Relaxed crystal structures

MgAlB4 (P6/mmm), relaxed in r2SCAN+rVV10:
{"group": "P6/mmm", "cell": {"a": 3.029, "c": 6.704}, "sites": [["Mg", "1a", 0, 0, 0], ["Al", "1b", 0, 0, 0.5], ["B", "4h", "1/3", "2/3", 0.2658]]}

BaMgF4 (Cmc21), relaxed in r2SCAN+rVV10:
{"group": "Cmc2_1", "cell": {"a": 4.12, "b": 14.31, "c": 5.776}, "sites": [["Ba", "4a", 0.5, 0.3536, 0.46], ["Mg", "4a", 0, 0.4126, -0.007], ["F", "4a", 0, 0.3033, 0.1955], ["F", "4a", 0, 0.33, 0.7298], ["F", "4a", 0, 0.477, 0.2988], ["F", "4a", 0.5, 0.4206, -0.001]]}

RaMgF4 (Cmcm), relaxed in r2SCAN+rVV10:
{"group": "Cmcm", "cell": {"a": 4.195, "b": 14.242, "c": 5.852}, "sites": [["Ra", "4c", 0, 0.361, 0.25], ["Mg", "4c", 0, 0.0912, 0.25], ["F", "4a", 0, 0, 0], ["F", "4c", 0, 0.581, 0.25], ["F", "8f", 0, 0.1868, 0.0176]]}

MgBeF4 (P3121), relaxed in r2SCAN+rVV10:
{"group": "P3_121", "cell": {"a": 4.789, "c": 11.127}, "sites": [["Mg", "3a", 0.4376, 0, "1/3"], ["Be", "3b", 0.4174, 0, "5/6"], ["F", "6c", 0.4246, 0.3603, 0.3901], ["F", "6c", 0.3767, 0.2916, 0.8653]]}

MgCrO4 (C2/m), relaxed in r2SCAN+rVV10:
{"group": "C2/m", "cell": {"a": 9.888, "b": 9.089, "c": 6.723, "beta": 104.02}, "sites": [["Mg", "4h", 0, 0.1803, 0.5], ["Mg", "4i", 0.7957, 0, 0.1365], ["Cr", "4g", 0, 0.2549, 0], ["Cr", "4i", 0.7247, 0, 0.5893], ["O", "4i", 0.8573, 0, 0.4628], ["O", "4i", 0.7871, 0, 0.8342], ["O", "8j", 0.9559, 0.1552, 0.1838], ["O", "8j", 0.1336, 0.3532, 0.1049], ["O", "8j", 0.636, 0.1482, 0.5229]]}

MgMoO4 (P-1), relaxed in r2SCAN+rVV10:
{"group": "P-1", "cell": {"a": 6.909, "b": 8.337, "c": 9.625, "alpha": 96.23, "beta": 107.13, "gamma": 101.61}, "sites": [["Mg", "2i", 0.7538, 0.6982, 0.4082], ["Mg", "2i", 0.4654, 0.8889, 0.2142], ["Mg", "2i", 0.9639, 0.3088, 0.0082], ["Mo", "2i", 0.0063, 0.992, 0.2563], ["Mo", "2i", 0.2, 0.6039, 0.3411], ["Mo", "2i", 0.5234, 0.3011, 0.123], ["O", "2i", 0.6538, 0.4855, 0.2501], ["O", "2i", 0.2438, 0.4375, 0.4284], ["O", "2i", 0.06, 0.7128, 0.4248], ["O", "2i", 0.1611, 0.0947, 0.4313], ["O", "2i", 0.452, 0.732, 0.359], ["O", "2i", 0.7632, 0.8707, 0.2614], ["O", "2i", 0.5223, 0.1292, 0.2148], ["O", "2i", 0.152, 0.8674, 0.1821], ["O", "2i", 0.357, 0.7276, 0.0187], ["O", "2i", 0.2646, 0.3047, 0.036], ["O", "2i", 0.9536, 0.1405, 0.1468], ["O", "2i", 0.0545, 0.5268, 0.1497]]}

MgSO4 (C2/m), relaxed in r2SCAN+rVV10:
{"group": "C2/m", "cell": {"a": 9.423, "b": 8.81, "c": 6.421, "beta": 100.52}, "sites": [["Mg", "4h", 0, 0.1948, 0.5], ["Mg", "4i", 0.7838, 0, 0.1204], ["S", "4g", 0, 0.2572, 0], ["S", "4i", 0.7252, 0, 0.5943], ["O", "4i", 0.8499, 0, 0.4665], ["O", "4i", 0.7899, 0, 0.8169], ["O", "8j", 0.9548, 0.1597, 0.1683], ["O", "8j", 0.1239, 0.3459, 0.0998], ["O", "8j", 0.6446, 0.1383, 0.5355]]}

MgMoO4 (P2/c), relaxed in r2SCAN+rVV10:
{"group": "P2/c", "cell": {"a": 4.675, "b": 5.676, "c": 4.873, "beta": 90.07}, "sites": [["Mg", "2e", 0, 0.1765, 0.25], ["Mo", "2f", 0.5, 0.6898, 0.25], ["O", "4g", 0.2436, 0.1205, 0.903], ["O", "4g", 0.2826, 0.3936, 0.4404]]}
